Relaxed structures: R-3m Sb(0001) on Fd-3m LaPt2(111)

7 cells of Sb(0001) on 4 of LaPt2(111), with [1-540] along [10-1]; the film is strained by −3.7% and −3.7% in the plane and +5.1% along its normal. The learned potential PET-MAD placed the film on the substrate, for up to three pairs of terminations. DFT then relaxed up to 6 Å on each side of the interface, with the rest of the substrate held and the rest of the film rigid, and the same atoms of each slab alone.

The interface (La24Pt48Sb56), relaxed in r2SCAN+rVV10:
128
Lattice="11.032 0 0 -5.516 9.554 0 0 0 43.2" pbc="T T F"
La -0.005 3.196 7.424
La 5.511 3.196 7.424
La -2.763 7.973 7.424
La 2.753 7.973 7.424
Pt 1.378 0.788 8.93
Pt 4.158 0.794 8.937
Pt 6.894 0.788 8.93
Pt 9.674 0.794 8.937
Pt 2.763 3.201 8.935
Pt 8.279 3.201 8.935
Pt -1.38 5.565 8.93
Pt 1.4 5.571 8.937
Pt 4.136 5.565 8.93
Pt 6.916 5.571 8.937
Pt 0.005 7.978 8.935
Pt 5.521 7.978 8.935
La 0.001 3.188 10.7
La 5.517 3.188 10.7
La -2.757 7.965 10.7
La 2.759 7.965 10.7
Pt 2.758 1.591 11.194
Pt 8.274 1.591 11.194
Pt 0 6.368 11.194
Pt 5.516 6.368 11.194
La -0.003 0.003 11.756
La 5.513 0.003 11.756
La -2.761 4.78 11.756
La 2.755 4.78 11.756
Pt 2.758 0 13.442
Pt 8.274 0 13.442
Pt -1.379 2.389 13.442
Pt 1.379 2.389 13.442
Pt 4.137 2.389 13.442
Pt 6.895 2.389 13.442
Pt 0 4.777 13.442
Pt 5.516 4.777 13.442
Pt -4.137 7.165 13.442
Pt -1.379 7.165 13.442
Pt 1.379 7.165 13.442
Pt 4.137 7.165 13.442
La -2.749 4.777 15.11
La 5.517 9.541 15.148
La 2.761 4.779 15.151
La 0.013 9.546 15.15
Pt 0.034 3.18 15.672
Pt 5.49 3.16 15.669
Pt -2.765 7.997 15.671
Pt 2.756 7.96 15.693
La 2.753 1.589 16.274
La 8.28 1.572 16.284
La 0.02 6.387 16.3
La 5.492 6.372 16.292
Pt 6.909 3.943 17.829
Pt -1.353 4.011 17.832
Pt -2.794 6.372 17.828
Pt 0.03 1.604 17.89
Pt 5.557 1.572 17.919
Pt 4.133 3.927 17.9
Pt 1.377 4.01 17.93
Pt 2.768 6.368 17.925
Pt -4.159 8.737 17.925
Pt 4.141 8.748 17.915
Pt -1.404 8.775 17.899
Pt 1.393 8.752 17.925
La 2.763 1.589 19.729
La 8.497 1.746 19.74
La 5.552 6.07 19.749
La -0.267 6.489 19.762
Pt -2.751 4.77 20.021
Pt 10.992 0.065 20.141
Pt 2.84 4.777 20.152
Pt -0.024 9.483 20.151
Sb 0.308 1.908 22.107
Sb 4.239 3.542 22.141
Sb -1.815 8.885 22.127
Sb 7.083 0.413 22.246
Sb 1.631 5.929 22.234
Sb 5.09 8.004 22.224
Sb 8.256 4.794 22.521
Sb 9.022 2.357 23.815
Sb 5.77 5.346 23.847
Sb -1.03 6.66 23.826
Sb 2.761 7.963 23.919
Sb 5.011 1.137 23.991
Sb 2.017 3.788 24.001
Sb -4.287 9.436 23.976
Sb 9.895 0.21 26.182
Sb 6.681 2.973 26.171
Sb -0.413 4.318 26.18
Sb 3.487 5.644 26.172
Sb -3.545 7.052 26.179
Sb 0.377 8.475 26.18
Sb 2.753 1.594 26.268
Sb 7.475 0.689 27.809
Sb 0.383 2.054 27.809
Sb 4.323 3.419 27.809
Sb 8.263 4.784 27.809
Sb 1.171 6.148 27.809
Sb 5.111 7.513 27.809
Sb -1.981 8.878 27.809
Sb 5.11 1.143 30.184
Sb 9.05 2.508 30.184
Sb 1.958 3.872 30.184
Sb 5.898 5.237 30.184
Sb -1.194 6.602 30.184
Sb 2.746 7.967 30.184
Sb -4.346 9.332 30.184
Sb 9.838 0.231 31.762
Sb 2.747 1.596 31.762
Sb 6.686 2.961 31.762
Sb -0.406 4.326 31.762
Sb 3.534 5.691 31.762
Sb -3.557 7.055 31.762
Sb 0.383 8.42 31.762
Sb 7.472 0.691 34.213
Sb 0.38 2.056 34.213
Sb 4.32 3.42 34.213
Sb 8.26 4.785 34.213
Sb 1.168 6.15 34.213
Sb 5.108 7.515 34.213
Sb -1.984 8.88 34.213
Sb 5.109 1.143 35.795
Sb 9.049 2.508 35.795
Sb 1.957 3.873 35.795
Sb 5.897 5.238 35.795
Sb -1.195 6.603 35.795
Sb 2.745 7.968 35.795
Sb -4.347 9.332 35.795

The strained slab of R-3m Sb(0001) alone (Sb56), relaxed in r2SCAN+rVV10:
56
Lattice="11.032 0 0 -5.516 9.554 0 0 0 26.88" pbc="T T F"
Sb 7.483 0.682 6.646
Sb 0.39 2.049 6.647
Sb 4.33 3.415 6.646
Sb 8.27 4.78 6.646
Sb 1.176 6.143 6.646
Sb 5.117 7.509 6.645
Sb -1.974 8.874 6.644
Sb 5.119 1.139 8.226
Sb 9.059 2.506 8.227
Sb 1.967 3.871 8.227
Sb 5.907 5.236 8.228
Sb -1.186 6.6 8.227
Sb 2.755 7.962 8.227
Sb -4.338 9.328 8.227
Sb 9.848 0.23 10.675
Sb 2.756 1.595 10.675
Sb 6.695 2.96 10.675
Sb -0.397 4.325 10.676
Sb 3.544 5.689 10.677
Sb -3.548 7.055 10.677
Sb 0.392 8.419 10.676
Sb 7.482 0.683 12.249
Sb 0.39 2.048 12.249
Sb 4.33 3.413 12.249
Sb 8.27 4.778 12.249
Sb 1.178 6.143 12.249
Sb 5.118 7.508 12.249
Sb -1.974 8.873 12.249
Sb 5.118 1.137 14.624
Sb 9.058 2.502 14.624
Sb 1.966 3.867 14.624
Sb 5.906 5.232 14.624
Sb -1.186 6.597 14.624
Sb 2.754 7.962 14.624
Sb -4.338 9.326 14.624
Sb 9.846 0.226 16.203
Sb 2.754 1.59 16.203
Sb 6.694 2.955 16.203
Sb -0.398 4.32 16.203
Sb 3.542 5.685 16.203
Sb -3.55 7.05 16.203
Sb 0.39 8.415 16.203
Sb 7.479 0.685 18.654
Sb 0.387 2.05 18.654
Sb 4.327 3.415 18.654
Sb 8.267 4.78 18.654
Sb 1.175 6.145 18.654
Sb 5.115 7.51 18.654
Sb -1.977 8.874 18.654
Sb 5.116 1.138 20.236
Sb 9.056 2.503 20.236
Sb 1.964 3.868 20.236
Sb 5.904 5.232 20.236
Sb -1.188 6.597 20.236
Sb 2.752 7.962 20.236
Sb -4.34 9.327 20.236

The interface (La24Pt48Sb56), relaxed in r2SCAN+rVV10:
128
Lattice="11.032 0 0 -5.516 9.554 0 0 0 40.96" pbc="T T F"
Pt 1.356 0.787 6.789
Pt 4.162 0.788 6.788
Pt 6.872 0.787 6.789
Pt 9.678 0.788 6.788
Pt 2.757 3.219 6.793
Pt 8.273 3.219 6.793
Pt -1.402 5.564 6.789
Pt 1.404 5.565 6.788
Pt 4.114 5.564 6.789
Pt 6.92 5.565 6.788
Pt -0.001 7.996 6.793
Pt 5.515 7.996 6.793
La -0.003 3.188 7.836
La 5.513 3.188 7.836
La -2.761 7.965 7.836
La 2.755 7.965 7.836
Pt 2.757 1.59 8.969
Pt 8.273 1.59 8.969
Pt -0.001 6.367 8.969
Pt 5.515 6.367 8.969
La 5.512 0.001 9.451
La 11.028 0.001 9.451
La 2.754 4.778 9.451
La 8.27 4.778 9.451
Pt 2.758 0 11.163
Pt 8.274 0 11.163
Pt -1.379 2.389 11.163
Pt 1.379 2.389 11.163
Pt 4.137 2.389 11.163
Pt 6.895 2.389 11.163
Pt 0 4.777 11.163
Pt 5.516 4.777 11.163
Pt -4.137 7.165 11.163
Pt -1.379 7.165 11.163
Pt 1.379 7.165 11.163
Pt 4.137 7.165 11.163
La 0 0 12.852
La 5.516 0 12.852
La -2.758 4.777 12.852
La 2.758 4.777 12.852
Pt 0.004 3.197 13.398
Pt 5.52 3.202 13.388
Pt 2.759 7.947 13.386
Pt -2.764 7.984 13.387
La 5.501 6.389 13.848
La 2.748 1.609 13.869
La 8.265 1.592 13.901
La -0.001 6.378 13.918
Pt 0.008 1.615 15.643
Pt 5.515 1.614 15.629
Pt 4.135 3.971 15.64
Pt 6.908 3.971 15.632
Pt -2.72 6.386 15.611
Pt -1.388 8.777 15.644
Pt 1.396 8.788 15.625
Pt 4.135 8.762 15.637
Pt -1.344 4 15.664
Pt 1.371 3.992 15.685
Pt 2.735 6.38 15.668
Pt -4.117 8.758 15.655
La 5.62 6.275 17.045
La 2.722 1.6 17.136
La 8.341 1.744 17.209
La -0.1 6.411 17.257
Pt 5.538 0.053 17.848
Pt 0.009 0.026 17.869
Pt -2.722 4.798 17.923
Pt 2.765 4.762 17.926
La 2.904 7.914 18.428
La 5.275 2.878 18.874
La -2.873 8.343 19.007
La 0.311 3.154 19.067
Sb 6.576 5.664 19.928
Sb -1.317 5.766 20.19
Sb 0.362 8.666 20.215
Sb 8.211 2.533 20.254
Sb 5.037 9.542 20.405
Sb 3.233 5.36 20.454
Sb 2.786 1.567 20.877
Sb 7.942 0.217 21.882
Sb 4.646 3.311 22.096
Sb 0.895 5.367 22.114
Sb 6.165 7.522 22.141
Sb -2.087 8.601 22.234
Sb 0.357 2.408 22.256
Sb 8.043 4.514 22.273
Sb 5.155 1.07 24.619
Sb 9.079 2.432 24.621
Sb 2.029 3.791 24.602
Sb -1.157 6.517 24.641
Sb 2.803 7.858 24.65
Sb 5.917 5.158 24.681
Sb -4.308 9.275 24.651
Sb 9.883 0.151 26.245
Sb 2.791 1.516 26.245
Sb 6.731 2.881 26.245
Sb -0.361 4.246 26.245
Sb 3.579 5.611 26.245
Sb -3.513 6.975 26.245
Sb 0.427 8.34 26.245
Sb 7.518 0.605 28.619
Sb 0.426 1.97 28.619
Sb 4.366 3.335 28.619
Sb 8.306 4.699 28.619
Sb 1.214 6.064 28.619
Sb 5.154 7.429 28.619
Sb -1.938 8.794 28.619
Sb 5.155 1.058 30.198
Sb 9.095 2.423 30.198
Sb 2.003 3.788 30.198
Sb 5.943 5.153 30.198
Sb -1.149 6.518 30.198
Sb 2.791 7.882 30.198
Sb -4.301 9.247 30.198
Sb 9.88 0.153 32.649
Sb 2.788 1.518 32.649
Sb 6.728 2.883 32.649
Sb -0.364 4.247 32.649
Sb 3.576 5.612 32.649
Sb -3.516 6.977 32.649
Sb 0.424 8.342 32.649
Sb 7.517 0.606 34.231
Sb 0.425 1.97 34.231
Sb 4.365 3.335 34.231
Sb 8.305 4.7 34.231
Sb 1.213 6.065 34.231
Sb 5.153 7.43 34.231
Sb -1.939 8.795 34.231
